Relaxed surfaces of SnO (P4/nmm)

Miller indices refer to the conventional cell with roughly a = 3.8 Å, c = 5.0 Å. A slab's termination, or an adsorbate's site, needn't be the most stable one. Unless it was free, the lattice is the bulk crystal's, which may come from another functional.

A (001) slab (6 O and 6 Sn atoms), relaxed in r2SCAN:
12
Lattice="3.8077 0 0 0 3.8077 0 0 0 26.4502" pbc="T T F"
Sn 1.904 0 7.138
O 0 0 8.294
O 1.904 1.904 8.294
Sn 0 1.904 9.445
Sn 1.904 0 12.078
O 0 0 13.225
O 1.904 1.904 13.225
Sn 0 1.904 14.372
Sn 1.904 0 17.005
O 0 0 18.156
O 1.904 1.904 18.156
Sn 0 1.904 19.312
